Relaxed structures from a DFT study of WCl6 adsorbed on bare CoSi2(111), ending in a Si-Co-Si trilayer

They can include metastable forms and reference structures, such as a clean host or a free molecule. Learned potentials proposed many of the starting structures, and made any amorphous part.

A slab (Cl6Co27Si54W), relaxed in r2SCAN+rVV10 with the first 27 atoms held:
88
Lattice="11.2586 0 0 -5.6293 9.7502 0 0 0 29" pbc="T T F"
Si 0 0 5
Si 3.753 0 5
Si 7.506 0 5
Si -1.876 3.25 5
Si 1.876 3.25 5
Si 5.629 3.25 5
Si -3.753 6.5 5
Si 0 6.5 5
Si 3.753 6.5 5
Co 0 2.167 5.766
Co 3.753 2.167 5.766
Co 7.506 2.167 5.766
Co -1.876 5.417 5.766
Co 1.876 5.417 5.766
Co 5.629 5.417 5.766
Co -3.753 8.667 5.766
Co 0 8.667 5.766
Co 3.753 8.667 5.766
Si 1.876 1.083 6.532
Si 5.629 1.083 6.532
Si 9.382 1.083 6.532
Si 0 4.333 6.532
Si 3.753 4.333 6.532
Si 7.506 4.333 6.532
Si -1.876 7.583 6.532
Si 1.876 7.583 6.532
Si 5.629 7.583 6.532
Si 0.002 2.172 8.038
Si 3.739 2.174 8.045
Si 7.526 2.174 8.046
Si -1.867 5.41 8.038
Si 1.871 5.41 8.037
Si 5.633 5.428 8.041
Si 0.003 8.644 8.046
Si -3.762 8.656 8.041
Si 3.769 8.656 8.042
Co 1.866 1.081 8.843
Co 5.633 1.08 8.846
Co 9.401 1.08 8.845
Co 0.003 4.33 8.824
Co 3.749 4.342 8.843
Co 7.518 4.341 8.845
Co -1.878 7.567 8.845
Co 1.887 7.567 8.845
Co 5.634 7.579 8.861
Si 5.633 3.259 9.523
Si -1.883 9.741 9.518
Si 1.891 9.741 9.522
Si -1.866 3.249 9.602
Si 1.875 3.25 9.598
Si 0.005 6.489 9.601
Si 3.765 6.5 9.647
Si 7.504 6.499 9.648
Si 5.634 9.737 9.647
Si 1.848 1.081 11.143
Si 9.428 1.081 11.144
Si 0.007 4.326 11.11
Si 3.739 4.357 11.142
Si 7.536 4.356 11.143
Si -1.883 7.54 11.143
Si 1.9 7.541 11.144
Si 5.639 1.076 11.171
Si 5.638 7.576 11.151
Co 5.636 3.26 11.776
Co -1.884 9.734 11.769
Co 1.898 9.735 11.775
Co -1.865 3.247 11.886
Co 1.878 3.247 11.881
Co 0.007 6.486 11.884
Co -3.742 6.491 11.967
Co 3.757 6.492 11.965
Co -5.621 9.748 11.965
Si 3.762 2.159 12.463
Si 7.507 2.158 12.466
Si 0.006 8.665 12.463
Si 0.005 2.18 12.582
Si -1.855 5.401 12.584
Si 1.866 5.401 12.582
Si 5.634 5.407 12.554
Si -3.744 8.663 12.551
Si 3.755 8.663 12.552
Cl 3.89 2.041 14.75
Cl 7.345 2.069 14.755
Cl 0.002 8.832 14.752
W 5.625 1.071 16.171
Cl 3.971 0.108 17.394
Cl 7.283 0.113 17.389
Cl 5.614 2.992 17.379

A slab (Cl6Co27Si54W), relaxed in r2SCAN+rVV10 with the first 27 atoms held:
88
Lattice="11.2586 0 0 -5.6293 9.7502 0 0 0 29" pbc="T T F"
Si 0 0 5
Si 3.753 0 5
Si 7.506 0 5
Si -1.876 3.25 5
Si 1.876 3.25 5
Si 5.629 3.25 5
Si -3.753 6.5 5
Si 0 6.5 5
Si 3.753 6.5 5
Co 0 2.167 5.766
Co 3.753 2.167 5.766
Co 7.506 2.167 5.766
Co -1.876 5.417 5.766
Co 1.876 5.417 5.766
Co 5.629 5.417 5.766
Co -3.753 8.667 5.766
Co 0 8.667 5.766
Co 3.753 8.667 5.766
Si 1.876 1.083 6.532
Si 5.629 1.083 6.532
Si 9.382 1.083 6.532
Si 0 4.333 6.532
Si 3.753 4.333 6.532
Si 7.506 4.333 6.532
Si -1.876 7.583 6.532
Si 1.876 7.583 6.532
Si 5.629 7.583 6.532
Si 0.002 2.183 8.042
Si 3.765 2.169 8.031
Si 7.499 2.169 8.031
Si -1.866 5.406 8.046
Si 1.873 5.406 8.045
Si -3.741 8.677 8.039
Si 0.003 8.675 8.029
Si 3.747 8.678 8.038
Si 5.633 5.372 8.051
Co 5.632 1.085 8.831
Co -1.873 7.586 8.816
Co 1.882 7.586 8.815
Co 5.633 7.566 8.809
Co 1.887 1.109 8.864
Co 9.379 1.109 8.862
Co 0.005 4.319 8.9
Co 3.741 4.31 8.869
Co 7.528 4.311 8.868
Si -5.627 9.748 9.484
Si 3.766 0.001 9.617
Si 7.501 0.002 9.615
Si -3.741 6.489 9.601
Si 0.005 6.51 9.603
Si 3.749 6.488 9.601
Si -1.867 3.249 9.704
Si 1.878 3.249 9.704
Si 5.635 3.24 9.65
Si 5.636 1.064 11.106
Si 5.638 7.515 11.094
Si -1.865 7.621 11.083
Si 1.88 7.621 11.081
Si 1.911 1.094 11.164
Si 9.364 1.093 11.161
Si 0.008 4.349 11.19
Si 3.745 4.312 11.162
Si 7.529 4.311 11.162
Co 5.636 9.685 11.727
Co -3.744 6.486 11.894
Co 0.006 6.529 11.894
Co 3.756 6.487 11.894
Co -1.871 9.745 11.926
Co 1.884 9.745 11.925
Co 5.636 3.261 11.956
Co -1.844 3.241 12.083
Co 1.858 3.242 12.084
Si 0.006 2.003 12.512
Si -1.861 5.55 12.524
Si 1.873 5.551 12.524
Si -3.744 8.638 12.503
Si 3.754 8.64 12.503
Si 3.842 2.104 12.574
Si 7.427 2.102 12.573
Si 5.633 5.433 12.577
Si 0.005 8.675 12.6
Cl -1.903 4.032 14.359
Cl 1.915 4.034 14.359
Cl 0.008 1.562 14.77
W 0.006 3.751 15.913
Cl 0.006 5.971 16.178
Cl -1.59 3.084 17.386
Cl 1.603 3.084 17.387

A slab (Cl6Co27Si54W), relaxed in r2SCAN+rVV10 with the first 27 atoms held:
88
Lattice="11.2586 0 0 -5.6293 9.7502 0 0 0 29" pbc="T T F"
Si 0 0 5
Si 3.753 0 5
Si 7.506 0 5
Si -1.876 3.25 5
Si 1.876 3.25 5
Si 5.629 3.25 5
Si -3.753 6.5 5
Si 0 6.5 5
Si 3.753 6.5 5
Co 0 2.167 5.766
Co 3.753 2.167 5.766
Co 7.506 2.167 5.766
Co -1.876 5.417 5.766
Co 1.876 5.417 5.766
Co 5.629 5.417 5.766
Co -3.753 8.667 5.766
Co 0 8.667 5.766
Co 3.753 8.667 5.766
Si 1.876 1.083 6.532
Si 5.629 1.083 6.532
Si 9.382 1.083 6.532
Si 0 4.333 6.532
Si 3.753 4.333 6.532
Si 7.506 4.333 6.532
Si -1.876 7.583 6.532
Si 1.876 7.583 6.532
Si 5.629 7.583 6.532
Si 0.002 2.167 8.045
Si 3.743 2.163 8.044
Si 7.522 2.163 8.045
Si -1.868 5.422 8.032
Si 1.872 5.422 8.032
Si 5.633 5.436 8.038
Si -3.753 8.649 8.041
Si 0.003 8.643 8.049
Si 3.76 8.65 8.042
Co 0.003 4.343 8.822
Co 3.748 4.345 8.832
Co 7.518 4.344 8.834
Co -1.875 7.566 8.844
Co 1.884 7.567 8.844
Co 1.874 1.072 8.856
Co 5.634 1.079 8.863
Co 9.394 1.071 8.857
Co 5.634 7.583 8.859
Si 5.633 3.267 9.482
Si -1.867 3.252 9.556
Si 1.875 3.253 9.552
Si -3.751 6.502 9.646
Si 0.006 6.497 9.637
Si 3.762 6.503 9.645
Si -1.881 9.73 9.573
Si 1.889 9.729 9.574
Si 5.635 9.733 9.654
Si 0.008 4.345 11.105
Si 3.742 4.347 11.133
Si 7.534 4.347 11.134
Si -1.875 7.538 11.13
Si 1.892 7.54 11.131
Si 5.638 7.568 11.148
Si 5.638 1.029 11.191
Si 1.869 1.05 11.163
Si 9.407 1.051 11.164
Co 5.637 3.236 11.725
Co -1.857 3.243 11.82
Co 1.871 3.243 11.816
Co -1.877 9.714 11.847
Co 1.892 9.714 11.849
Co 0.007 6.476 11.947
Co 3.761 6.475 11.959
Co 7.511 6.475 11.961
Co 5.637 9.731 11.976
Si 0.005 2.173 12.517
Si 3.767 2.166 12.466
Si 7.503 2.166 12.468
Si 5.634 5.379 12.535
Si 0.006 8.634 12.521
Si -1.866 5.396 12.577
Si 1.877 5.396 12.574
Si -3.743 8.634 12.58
Si 3.754 8.635 12.579
Cl 3.608 2.234 14.667
Cl 7.655 2.236 14.67
Cl 0.002 9.675 15.67
Cl 5.63 4.377 15.939
W 5.63 2.125 16.232
Cl 4.023 2.026 17.822
Cl 7.235 2.027 17.825

A slab (Cl6Co27Si54W), relaxed in r2SCAN+rVV10 with the first 27 atoms held:
88
Lattice="11.2586 0 0 -5.6293 9.7502 0 0 0 29" pbc="T T F"
Si 0 0 5
Si 3.753 0 5
Si 7.506 0 5
Si -1.876 3.25 5
Si 1.876 3.25 5
Si 5.629 3.25 5
Si -3.753 6.5 5
Si 0 6.5 5
Si 3.753 6.5 5
Co 0 2.167 5.766
Co 3.753 2.167 5.766
Co 7.506 2.167 5.766
Co -1.876 5.417 5.766
Co 1.876 5.417 5.766
Co 5.629 5.417 5.766
Co -3.753 8.667 5.766
Co 0 8.667 5.766
Co 3.753 8.667 5.766
Si 1.876 1.083 6.532
Si 5.629 1.083 6.532
Si 9.382 1.083 6.532
Si 0 4.333 6.532
Si 3.753 4.333 6.532
Si 7.506 4.333 6.532
Si -1.876 7.583 6.532
Si 1.876 7.583 6.532
Si 5.629 7.583 6.532
Si -0.013 2.158 8.037
Si 3.754 2.164 8.048
Si 7.525 2.158 8.035
Si -1.872 5.423 8.029
Si 1.867 5.42 8.044
Si 5.633 5.43 8.043
Si -3.769 8.648 8.046
Si 0.025 8.646 8.047
Si 3.75 8.664 8.035
Co 1.874 1.073 8.837
Co 5.644 1.07 8.843
Co 9.383 1.074 8.845
Co -0.014 4.333 8.821
Co 7.522 4.338 8.827
Co -1.869 7.578 8.815
Co 3.752 4.351 8.883
Co 1.902 7.566 8.875
Co 5.609 7.577 8.874
Si 1.86 3.248 9.546
Si 5.65 3.25 9.486
Si 9.383 3.234 9.621
Si -3.746 6.501 9.588
Si 0.003 6.495 9.615
Si -1.873 9.739 9.567
Si 1.892 9.735 9.645
Si 5.623 9.745 9.641
Si 3.762 6.506 9.709
Si 5.65 1.034 11.147
Si 1.861 1.062 11.139
Si 9.39 1.079 11.126
Si -0.06 4.308 11.09
Si 7.555 4.335 11.118
Si -1.863 7.573 11.098
Si 3.739 4.351 11.198
Si 1.894 7.561 11.169
Si 5.621 7.59 11.17
Co 5.643 3.235 11.721
Co 1.852 3.244 11.816
Co -1.877 9.736 11.843
Co 9.374 3.24 11.94
Co -3.732 6.506 11.868
Co -0.011 6.485 11.906
Co -5.617 9.748 11.954
Co 1.874 9.719 11.958
Co 3.783 6.487 12.1
Si 7.512 2.147 12.521
Si 3.747 2.161 12.471
Si 1.763 5.345 12.495
Si 5.721 5.375 12.487
Si -0.004 2.171 12.575
Si -1.875 5.41 12.585
Si -0.024 8.648 12.563
Si -3.73 8.66 12.553
Si 3.77 8.755 12.581
Cl 3.007 6.093 14.335
Cl 4.051 2.288 14.679
Cl 5.959 4.915 14.807
W 3.911 4.445 15.979
Cl 1.77 3.867 16.336
Cl 4.07 6.276 17.313
Cl 4.976 3.223 17.571

A slab (Cl6Co27Si54W), relaxed in r2SCAN+rVV10 with the first 27 atoms held:
88
Lattice="11.2586 0 0 -5.6293 9.7502 0 0 0 29" pbc="T T F"
Si 0 0 5
Si 3.753 0 5
Si 7.506 0 5
Si -1.876 3.25 5
Si 1.876 3.25 5
Si 5.629 3.25 5
Si -3.753 6.5 5
Si 0 6.5 5
Si 3.753 6.5 5
Co 0 2.167 5.766
Co 3.753 2.167 5.766
Co 7.506 2.167 5.766
Co -1.876 5.417 5.766
Co 1.876 5.417 5.766
Co 5.629 5.417 5.766
Co -3.753 8.667 5.766
Co 0 8.667 5.766
Co 3.753 8.667 5.766
Si 1.876 1.083 6.532
Si 5.629 1.083 6.532
Si 9.382 1.083 6.532
Si 0 4.333 6.532
Si 3.753 4.333 6.532
Si 7.506 4.333 6.532
Si -1.876 7.583 6.532
Si 1.876 7.583 6.532
Si 5.629 7.583 6.532
Si -0.008 2.161 8.029
Si 3.746 2.162 8.04
Si 7.512 2.157 8.037
Si -1.847 5.406 8.045
Si 1.87 5.409 8.04
Si 5.619 5.407 8.043
Si -3.745 8.696 8.044
Si 0 8.666 8.031
Si 3.748 8.675 8.036
Co 5.63 1.072 8.834
Co 9.378 1.077 8.839
Co 7.515 4.335 8.838
Co -1.867 7.585 8.812
Co 1.869 7.585 8.833
Co 5.638 7.586 8.834
Co 1.873 1.113 8.866
Co 0.026 4.309 8.867
Co 3.735 4.32 8.932
Si 5.648 3.229 9.509
Si -3.738 6.507 9.519
Si 3.748 6.523 9.503
Si 0 0.007 9.595
Si -1.867 3.24 9.596
Si 0.002 6.491 9.582
Si -1.879 9.749 9.584
Si 1.875 9.745 9.626
Si 1.866 3.239 9.724
Si 5.638 1.038 11.121
Si 9.352 1.06 11.116
Si 7.515 4.317 11.139
Si -1.847 7.596 11.087
Si 1.845 7.605 11.12
Si 5.627 7.589 11.134
Si 1.846 1.106 11.156
Si 0.009 4.287 11.158
Si 3.662 4.273 11.272
Co 5.607 3.231 11.744
Co 3.729 6.482 11.735
Co -3.728 6.51 11.778
Co 3.737 0.005 11.862
Co 9.372 3.229 11.885
Co 0 6.477 11.86
Co 1.85 9.729 11.947
Co 5.611 9.742 11.883
Co 1.836 3.222 12.296
Si 5.634 5.417 12.443
Si 7.497 2.156 12.497
Si -1.861 5.417 12.46
Si -3.742 8.675 12.461
Si 3.742 8.657 12.496
Si -0.077 2.116 12.596
Si 3.782 2.109 12.59
Si 1.846 5.465 12.586
Si -0.039 8.642 12.563
Cl 5.887 5.573 14.506
Cl 4.211 2.466 14.681
W 1.736 3.165 14.707
Cl 2.357 5.658 14.68
Cl 1.349 0.982 15.196
Cl -0.351 3.911 15.198
Cl 2.451 3.577 16.928

A slab (Cl6Co27Si54W, net moment 1.9 μB), relaxed in r2SCAN+rVV10 with the first 27 atoms held:
88
Lattice="11.2586 0 0 -5.6293 9.7502 0 0 0 29" pbc="T T F"
Si 0 0 5
Si 3.753 0 5
Si 7.506 0 5
Si -1.876 3.25 5
Si 1.876 3.25 5
Si 5.629 3.25 5
Si -3.753 6.5 5
Si 0 6.5 5
Si 3.753 6.5 5
Co 0 2.167 5.766
Co 3.753 2.167 5.766
Co 7.506 2.167 5.766
Co -1.876 5.417 5.766
Co 1.876 5.417 5.766
Co 5.629 5.417 5.766
Co -3.753 8.667 5.766
Co 0 8.667 5.766
Co 3.753 8.667 5.766
Si 1.876 1.083 6.532
Si 5.629 1.083 6.532
Si 9.382 1.083 6.532
Si 0 4.333 6.532
Si 3.753 4.333 6.532
Si 7.506 4.333 6.532
Si -1.876 7.583 6.532
Si 1.876 7.583 6.532
Si 5.629 7.583 6.532
Si 0.003 2.169 8.036
Si 3.739 2.175 8.043
Si 7.525 2.173 8.044
Si -1.869 5.412 8.038
Si 1.876 5.412 8.037
Si 5.632 5.433 8.039
Si 0.005 8.647 8.044
Si -3.765 8.657 8.039
Si 3.772 8.656 8.04
Co 1.866 1.08 8.845
Co 9.401 1.078 8.846
Co 0.007 4.329 8.816
Co 3.751 4.344 8.845
Co 7.516 4.343 8.847
Co -1.88 7.57 8.847
Co 1.891 7.57 8.846
Co 5.634 1.08 8.863
Co 5.635 7.581 8.863
Si 5.632 3.264 9.502
Si -1.888 9.741 9.501
Si 1.895 9.739 9.514
Si -1.864 3.249 9.579
Si 1.878 3.249 9.592
Si 0.007 6.489 9.578
Si 3.769 6.502 9.648
Si 7.503 6.501 9.647
Si 5.636 9.736 9.648
Si 1.841 1.085 11.142
Si 9.435 1.077 11.145
Si 0.018 4.323 11.098
Si 3.734 4.363 11.143
Si 7.544 4.355 11.147
Si -1.876 7.54 11.147
Si 1.908 7.542 11.145
Si 5.642 1.076 11.198
Si 5.638 7.579 11.15
Co 5.635 3.266 11.744
Co -1.888 9.738 11.743
Co 1.903 9.735 11.769
Co -1.849 3.248 11.852
Co 1.879 3.249 11.876
Co 0.016 6.478 11.851
Co -3.735 6.49 11.97
Co 3.759 6.494 11.971
Co -5.621 9.748 11.972
Si 3.759 2.163 12.448
Si 7.524 2.161 12.448
Si 0.014 8.655 12.448
Si 5.636 5.418 12.534
Si -3.75 8.661 12.534
Si 0.011 2.182 12.575
Si -1.843 5.398 12.557
Si 1.868 5.4 12.574
Si 3.755 8.666 12.559
Cl 7.343 2.362 14.634
Cl -0.244 8.709 14.636
Cl 3.912 2.078 14.686
W 5.723 1.031 16.09
Cl 1.934 9.719 16.847
Cl 4.136 0.066 17.399
Cl 5.766 2.887 17.403

A slab (Cl6Co27Si54W, net moment 1.8 μB), relaxed in rev-vdW-DF2 with the first 27 atoms held:
88
Lattice="11.3464 0 0 -5.6732 9.8263 0 0 0 29.2262" pbc="T T F"
Si 0 0 5.039
Si 3.782 0 5.039
Si 7.564 0 5.039
Si -1.891 3.275 5.039
Si 1.891 3.275 5.039
Si 5.673 3.275 5.039
Si -3.782 6.551 5.039
Si 0 6.551 5.039
Si 3.782 6.551 5.039
Co 0 2.184 5.811
Co 3.782 2.184 5.811
Co 7.565 2.184 5.811
Co -1.891 5.459 5.811
Co 1.891 5.459 5.811
Co 5.673 5.459 5.811
Co -3.782 8.735 5.811
Co 0 8.735 5.811
Co 3.782 8.735 5.811
Si 1.891 1.091 6.583
Si 5.673 1.091 6.583
Si 9.455 1.091 6.583
Si 0 4.367 6.583
Si 3.782 4.367 6.583
Si 7.564 4.367 6.583
Si -1.891 7.642 6.583
Si 1.891 7.642 6.583
Si 5.673 7.642 6.583
Si 0.002 2.192 8.097
Si 3.763 2.195 8.109
Si 7.59 2.194 8.11
Si -1.879 5.453 8.098
Si 1.885 5.452 8.097
Si 5.677 5.475 8.103
Si -3.794 8.723 8.103
Si 0.004 8.707 8.11
Si 3.803 8.722 8.104
Co 1.876 1.09 8.915
Co 5.678 1.09 8.918
Co 9.48 1.088 8.917
Co 0.004 4.365 8.889
Co 3.776 4.381 8.915
Co 7.579 4.38 8.918
Co -1.895 7.624 8.919
Co 1.906 7.624 8.918
Co 5.679 7.639 8.938
Si 5.677 3.29 9.579
Si -1.901 9.817 9.58
Si 1.91 9.816 9.581
Si -1.877 3.276 9.679
Si 1.889 3.277 9.679
Si 0.006 6.539 9.68
Si 3.799 6.552 9.737
Si 7.561 6.553 9.738
Si 5.679 9.81 9.737
Si 1.857 1.089 11.234
Si 9.51 1.089 11.236
Si 0.01 4.36 11.196
Si 3.765 4.395 11.234
Si 7.601 4.397 11.236
Si -1.899 7.593 11.238
Si 1.92 7.593 11.237
Si 5.684 7.635 11.249
Si 5.682 1.083 11.268
Co 5.682 3.287 11.844
Co -1.9 9.81 11.845
Co 1.916 9.809 11.847
Co -1.876 3.273 11.976
Co 1.892 3.273 11.976
Co 0.009 6.535 11.977
Co -3.771 6.542 12.08
Co 3.788 6.541 12.077
Co -5.664 9.823 12.076
Si 3.793 2.175 12.569
Si 7.568 2.175 12.566
Si 0.008 8.732 12.568
Si 0.006 2.2 12.719
Si -1.865 5.442 12.72
Si 1.879 5.442 12.72
Si 5.679 5.447 12.689
Si -3.771 8.733 12.689
Si 3.783 8.732 12.687
Cl 3.913 2.116 14.843
Cl 7.45 2.109 14.845
Cl -0.009 8.869 14.846
W 5.683 1.086 16.279
Cl 3.994 0.128 17.476
Cl 7.363 0.108 17.47
Cl 5.683 3.029 17.475

A slab (Cl6Co27Si54W, net moment 1.9 μB), relaxed in vdW-DF2 with the first 27 atoms held:
88
Lattice="11.6053 0 0 -5.8027 10.0505 0 0 0 29.8932" pbc="T T F"
Si 0 0 5.154
Si 3.869 0 5.154
Si 7.737 0 5.154
Si -1.934 3.35 5.154
Si 1.934 3.35 5.154
Si 5.802 3.35 5.154
Si -3.869 6.7 5.154
Si 0 6.7 5.154
Si 3.869 6.7 5.154
Co 0 2.234 5.944
Co 3.869 2.234 5.944
Co 7.737 2.234 5.944
Co -1.934 5.584 5.944
Co 1.934 5.584 5.944
Co 5.802 5.584 5.944
Co -3.869 8.934 5.944
Co 0 8.934 5.944
Co 3.869 8.934 5.944
Si 1.934 1.116 6.733
Si 5.802 1.116 6.733
Si 9.671 1.116 6.733
Si 0 4.466 6.733
Si 3.869 4.466 6.733
Si 7.737 4.466 6.733
Si -1.934 7.817 6.733
Si 1.934 7.817 6.733
Si 5.802 7.817 6.733
Si 0.004 2.247 8.276
Si 3.846 2.246 8.297
Si 7.769 2.245 8.299
Si -1.915 5.572 8.277
Si 1.924 5.573 8.276
Si 5.809 5.598 8.286
Si -3.878 8.921 8.285
Si 0.006 8.899 8.299
Si 3.891 8.92 8.286
Co 1.914 1.115 9.122
Co 5.807 1.114 9.128
Co 9.704 1.112 9.125
Co 0.006 4.463 9.089
Co 3.859 4.485 9.122
Co 7.758 4.483 9.125
Co -1.938 7.791 9.125
Co 1.954 7.791 9.125
Co 5.811 7.812 9.149
Si 5.807 3.368 9.772
Si -1.948 10.037 9.772
Si 1.957 10.037 9.774
Si -1.916 3.351 9.902
Si 1.931 3.352 9.899
Si 0.008 6.683 9.902
Si 3.889 6.702 9.975
Si 7.735 6.701 9.976
Si 5.811 10.032 9.974
Si 1.897 1.106 11.505
Si 9.744 1.108 11.509
Si 0.016 4.457 11.454
Si 3.858 4.505 11.505
Si 7.783 4.505 11.508
Si -1.944 7.757 11.508
Si 1.978 7.758 11.509
Si 5.82 7.807 11.518
Si 5.821 1.106 11.572
Co 5.819 3.363 12.086
Co -1.937 10.029 12.086
Co 1.969 10.03 12.09
Co -1.91 3.346 12.243
Co 1.942 3.345 12.239
Co 0.015 6.681 12.243
Co -3.853 6.691 12.367
Co 3.884 6.69 12.365
Co -5.786 10.041 12.365
Si 3.881 2.226 12.848
Si 7.75 2.227 12.851
Si 0.013 8.925 12.851
Si 0.011 2.246 13.037
Si -1.907 5.567 13.04
Si 1.929 5.567 13.037
Si 5.814 5.572 13.012
Si -3.853 8.929 13.012
Si 3.875 8.93 13.011
Cl 3.969 2.169 15.191
Cl 7.648 2.18 15.194
Cl 0.008 9.037 15.195
W 5.811 1.112 16.701
Cl 4.084 0.114 17.892
Cl 7.54 0.117 17.889
Cl 5.806 3.108 17.889

A slab (Cl6Co27Si54W), relaxed in rev-vdW-DF2 with the first 27 atoms held:
88
Lattice="11.3464 0 0 -5.6732 9.8263 0 0 0 29.2262" pbc="T T F"
Si 0 0 5.039
Si 3.782 0 5.039
Si 7.564 0 5.039
Si -1.891 3.275 5.039
Si 1.891 3.275 5.039
Si 5.673 3.275 5.039
Si -3.782 6.551 5.039
Si 0 6.551 5.039
Si 3.782 6.551 5.039
Co 0 2.184 5.811
Co 3.782 2.184 5.811
Co 7.565 2.184 5.811
Co -1.891 5.459 5.811
Co 1.891 5.459 5.811
Co 5.673 5.459 5.811
Co -3.782 8.735 5.811
Co 0 8.735 5.811
Co 3.782 8.735 5.811
Si 1.891 1.091 6.583
Si 5.673 1.091 6.583
Si 9.455 1.091 6.583
Si 0 4.367 6.583
Si 3.782 4.367 6.583
Si 7.564 4.367 6.583
Si -1.891 7.642 6.583
Si 1.891 7.642 6.583
Si 5.673 7.642 6.583
Si -0.009 2.174 8.091
Si 3.773 2.174 8.104
Si 7.573 2.17 8.099
Si -1.858 5.446 8.109
Si 1.88 5.449 8.104
Si 5.665 5.448 8.107
Si -0.001 8.731 8.092
Si 3.777 8.742 8.097
Si -3.771 8.763 8.108
Co 1.886 1.119 8.941
Co 5.674 1.074 8.906
Co 9.451 1.083 8.912
Co 0.026 4.338 8.941
Co 7.578 4.365 8.907
Co -1.877 7.643 8.881
Co 1.88 7.643 8.903
Co 5.684 7.646 8.903
Co 3.762 4.35 9.004
Si 5.694 3.252 9.577
Si -3.764 6.556 9.598
Si 3.778 6.573 9.57
Si 0 0.005 9.689
Si -1.881 3.26 9.69
Si 0.001 6.537 9.671
Si -1.896 9.822 9.673
Si 1.892 9.819 9.712
Si 1.879 3.26 9.816
Si 5.687 1.038 11.213
Si 9.424 1.06 11.208
Si 7.581 4.345 11.231
Si 5.676 7.648 11.225
Si -1.855 7.651 11.182
Si 1.863 7.662 11.21
Si 1.856 1.11 11.254
Si 0.009 4.309 11.256
Si 3.689 4.298 11.365
Co 5.651 3.252 11.827
Co 3.762 6.523 11.818
Co -3.752 6.557 11.869
Co 3.767 0.004 11.968
Co 9.445 3.247 11.999
Co 0.006 6.52 11.966
Co 5.653 9.811 11.997
Co 1.865 9.798 12.053
Co 1.854 3.242 12.414
Si 7.553 2.168 12.641
Si -1.876 5.455 12.613
Si 5.685 5.456 12.56
Si -3.771 8.735 12.614
Si 3.772 8.714 12.64
Si -0.079 2.125 12.745
Si 3.817 2.126 12.714
Si 1.871 5.503 12.709
Si -0.04 8.703 12.704
Cl 5.907 5.589 14.646
Cl 4.232 2.486 14.833
W 1.763 3.193 14.845
Cl 2.38 5.684 14.83
Cl 1.351 0.99 15.301
Cl -0.353 3.93 15.299
Cl 2.446 3.589 17.084

A slab (Cl6Co27Si54W), relaxed in vdW-DF2 with the first 27 atoms held:
88
Lattice="11.6053 0 0 -5.8027 10.0505 0 0 0 29.8932" pbc="T T F"
Si 0 0 5.154
Si 3.869 0 5.154
Si 7.737 0 5.154
Si -1.934 3.35 5.154
Si 1.934 3.35 5.154
Si 5.802 3.35 5.154
Si -3.869 6.7 5.154
Si 0 6.7 5.154
Si 3.869 6.7 5.154
Co 0 2.234 5.944
Co 3.869 2.234 5.944
Co 7.737 2.234 5.944
Co -1.934 5.584 5.944
Co 1.934 5.584 5.944
Co 5.802 5.584 5.944
Co -3.869 8.934 5.944
Co 0 8.934 5.944
Co 3.869 8.934 5.944
Si 1.934 1.116 6.733
Si 5.802 1.116 6.733
Si 9.671 1.116 6.733
Si 0 4.466 6.733
Si 3.869 4.466 6.733
Si 7.737 4.466 6.733
Si -1.934 7.817 6.733
Si 1.934 7.817 6.733
Si 5.802 7.817 6.733
Si -0.017 2.216 8.265
Si 3.863 2.226 8.288
Si 7.746 2.214 8.28
Si -1.887 5.565 8.296
Si 1.928 5.574 8.287
Si 5.795 5.57 8.293
Si 0 8.931 8.269
Si 3.861 8.942 8.277
Si -3.853 8.975 8.295
Co 5.803 1.093 9.11
Co 9.662 1.103 9.118
Co 7.761 4.465 9.106
Co -1.914 7.819 9.07
Co 1.918 7.819 9.105
Co 5.82 7.826 9.098
Co 1.928 1.155 9.164
Co 0.038 4.427 9.166
Co 3.854 4.453 9.265
Si 5.845 3.319 9.768
Si -3.845 6.709 9.77
Si 3.868 6.745 9.757
Si 11.601 0.003 9.924
Si 9.681 3.329 9.924
Si -0.004 6.693 9.877
Si -1.936 10.036 9.883
Si 1.93 10.038 9.942
Si 1.925 3.332 10.06
Si -1.903 7.815 11.437
Si 5.82 1.043 11.482
Si 9.622 1.066 11.467
Si 7.749 4.413 11.507
Si 1.899 7.836 11.477
Si 5.785 7.82 11.498
Si 1.875 1.15 11.552
Si 0.019 4.367 11.558
Si 3.728 4.36 11.724
Co 3.836 6.647 12.043
Co 5.76 3.314 12.059
Co -3.852 6.689 12.08
Co -0.001 6.64 12.214
Co -1.971 10.049 12.222
Co 9.654 3.3 12.284
Co 1.899 10.006 12.33
Co 5.769 10.025 12.283
Si 5.813 5.574 12.839
Co 1.888 3.304 12.927
Si -1.947 5.571 12.91
Si -3.874 8.904 12.913
Si 3.906 2.153 13.047
Si 7.714 2.206 12.96
Si 1.904 5.631 13.036
Si -0.059 8.886 12.995
Si 3.851 8.897 12.957
Si -0.1 2.153 13.064
Cl 5.959 5.668 14.962
Cl 4.422 2.351 15.192
Cl 2.314 5.984 15.182
W 1.813 3.262 15.374
Cl 1.388 1.045 15.906
Cl -0.324 3.993 15.903
Cl 2.797 3.843 17.468
